Relaxed structures: Pm-3m CoAl(110) on R-3m NaInSe2(01-12)

5 cells of CoAl(110) on 2 of NaInSe2(01-12), with [1-10] along [2-1-10]; the film is strained by +3.2% and −0.1% in the plane and −0.7% along its normal. The learned potential PET-MAD placed the film on the substrate, for up to three pairs of terminations. DFT then relaxed up to 6 Å on each side of the interface, with the rest of the substrate held and the rest of the film rigid, and the same atoms of each slab alone.

The interface (30 Al, 30 Co, 14 In, 14 Na and 28 Se atoms), relaxed in r2SCAN+rVV10:
116
Lattice="3.9795 0 0 0 14.54 0 0 0 48" pbc="T T F"
Se 0.026 5.424 6.744
Se 0.026 12.694 6.744
In 2.011 4.713 8.307
In 2.011 11.983 8.307
Na 0.008 0.602 8.351
Na 0.008 7.872 8.351
Se 3.974 3.268 9.787
Se 3.974 10.537 9.787
Se 1.995 6.663 10.151
Se 1.995 13.933 10.151
Na 1.991 1.908 11.59
In 0.002 5.431 11.617
Na 1.991 9.178 11.59
In 0.002 12.701 11.617
Se 1.99 4.356 13.186
Se 1.99 11.625 13.186
Se 0 0.382 13.299
Se 0 7.652 13.299
Na 0 2.913 14.877
In 1.99 6.548 14.877
Na 0 10.183 14.877
In 1.99 13.818 14.877
Se 0 5.445 16.456
Se 0 12.715 16.456
Se 1.99 1.471 16.568
Se 1.99 8.741 16.568
In 0 0.367 18.147
Na 1.99 4.003 18.147
In 0 7.637 18.147
Na 1.99 11.272 18.147
Se 1.99 6.534 19.725
Se 1.99 13.804 19.725
Se 0 2.56 19.838
Se 0 9.831 19.838
In 1.99 1.457 21.416
Na 0 5.092 21.416
In 1.99 8.727 21.416
Na 0 12.362 21.416
Se 0 0.353 22.995
Se 0 7.623 22.995
Se 1.99 3.65 23.108
Se 1.99 10.92 23.108
Na 1.99 6.27 24.532
In 0.001 2.537 24.661
In 0.001 9.801 24.69
Na 1.99 13.49 24.683
Se 0.001 4.989 26.14
Se 1.991 8.662 26.275
Se 1.991 1.483 26.401
Se 0.001 12.17 26.434
In 1.992 3.845 27.598
In 1.991 10.885 27.782
Na 0.006 7.152 28.408
Na 0.004 0.099 28.512
Se 0.003 3.91 29.504
Se 0.001 9.957 29.482
Al 1.994 1.085 31.314
Co 0.004 5.411 31.335
Al 1.994 6.937 31.329
Co 0.004 8.467 31.334
Al 1.994 12.796 31.298
Co 0.004 2.632 31.392
Al 1.994 9.87 31.45
Co 0.004 11.238 31.402
Co 0.004 14.216 31.425
Al 1.994 4.013 31.465
Al 0.004 1.108 33.327
Al 0.004 6.94 33.291
Al 0.004 12.77 33.321
Co 1.994 2.557 33.37
Al 0.004 4.03 33.369
Co 1.994 5.501 33.356
Co 1.994 8.382 33.352
Al 0.004 9.849 33.367
Co 1.994 11.321 33.367
Co 1.994 14.209 33.38
Al 1.994 1.115 35.33
Co 0.004 2.574 35.324
Al 1.994 4.029 35.328
Co 0.004 5.493 35.315
Al 1.994 6.942 35.324
Co 0.004 8.388 35.314
Al 1.994 9.853 35.327
Co 0.004 11.306 35.323
Al 1.994 12.762 35.328
Co 0.004 14.209 35.33
Al 0.004 1.124 37.302
Co 1.994 2.578 37.296
Al 0.004 4.032 37.302
Co 1.994 5.486 37.296
Al 0.004 6.94 37.302
Co 1.994 8.394 37.296
Al 0.004 9.848 37.302
Co 1.994 11.302 37.296
Al 0.004 12.756 37.302
Co 1.994 14.21 37.296
Co 0.004 2.577 39.237
Co 0.004 5.485 39.237
Co 0.004 8.393 39.237
Co 0.004 11.301 39.237
Co 0.004 14.209 39.237
Al 1.993 1.123 39.279
Al 1.993 4.031 39.279
Al 1.993 6.939 39.279
Al 1.993 9.847 39.279
Al 1.993 12.755 39.279
Co 1.994 2.576 41.156
Co 1.994 5.484 41.156
Co 1.994 8.392 41.156
Co 1.994 11.3 41.156
Co 1.994 14.208 41.156
Al 0.004 1.124 41.297
Al 0.004 4.032 41.297
Al 0.004 6.94 41.297
Al 0.004 9.848 41.297
Al 0.004 12.756 41.297

The strained slab of Pm-3m CoAl(110) alone (30 Al and 30 Co atoms), relaxed in r2SCAN+rVV10:
60
Lattice="3.9795 0 0 0 14.54 0 0 0 23.04" pbc="T T F"
Al 1.995 1.125 6.503
Al 1.995 4.033 6.503
Al 1.995 6.942 6.503
Al 1.995 9.85 6.503
Al 1.995 12.757 6.503
Co 0.005 2.579 6.66
Co 0.005 5.487 6.66
Co 0.005 8.395 6.66
Co 0.005 11.303 6.66
Co 0.005 14.211 6.66
Al 0.005 1.125 8.547
Al 0.005 4.033 8.547
Al 0.005 6.941 8.547
Al 0.005 9.849 8.547
Al 0.005 12.757 8.547
Co 1.995 2.579 8.578
Co 1.995 5.487 8.577
Co 1.995 8.395 8.578
Co 1.995 11.303 8.578
Co 1.995 14.211 8.578
Al 1.994 1.125 10.527
Co 0.005 2.579 10.534
Al 1.994 4.033 10.527
Co 0.005 5.487 10.534
Al 1.994 6.941 10.527
Co 0.005 8.395 10.534
Al 1.994 9.849 10.527
Co 0.005 11.303 10.534
Al 1.994 12.757 10.527
Co 0.005 14.211 10.534
Al 0.004 1.125 12.509
Co 1.995 2.579 12.503
Al 0.004 4.033 12.509
Co 1.995 5.487 12.503
Al 0.004 6.941 12.509
Co 1.995 8.395 12.503
Al 0.004 9.849 12.509
Co 1.995 11.303 12.503
Al 0.004 12.757 12.509
Co 1.995 14.211 12.503
Co 0.004 2.578 14.444
Co 0.004 5.486 14.444
Co 0.004 8.394 14.444
Co 0.004 11.302 14.444
Co 0.004 14.21 14.444
Al 1.994 1.125 14.486
Al 1.994 4.033 14.486
Al 1.994 6.941 14.486
Al 1.994 9.849 14.486
Al 1.994 12.757 14.486
Co 1.994 2.577 16.363
Co 1.994 5.485 16.363
Co 1.994 8.393 16.363
Co 1.994 11.301 16.363
Co 1.994 14.209 16.363
Al 0.004 1.125 16.505
Al 0.004 4.033 16.505
Al 0.004 6.941 16.505
Al 0.004 9.849 16.505
Al 0.004 12.757 16.505
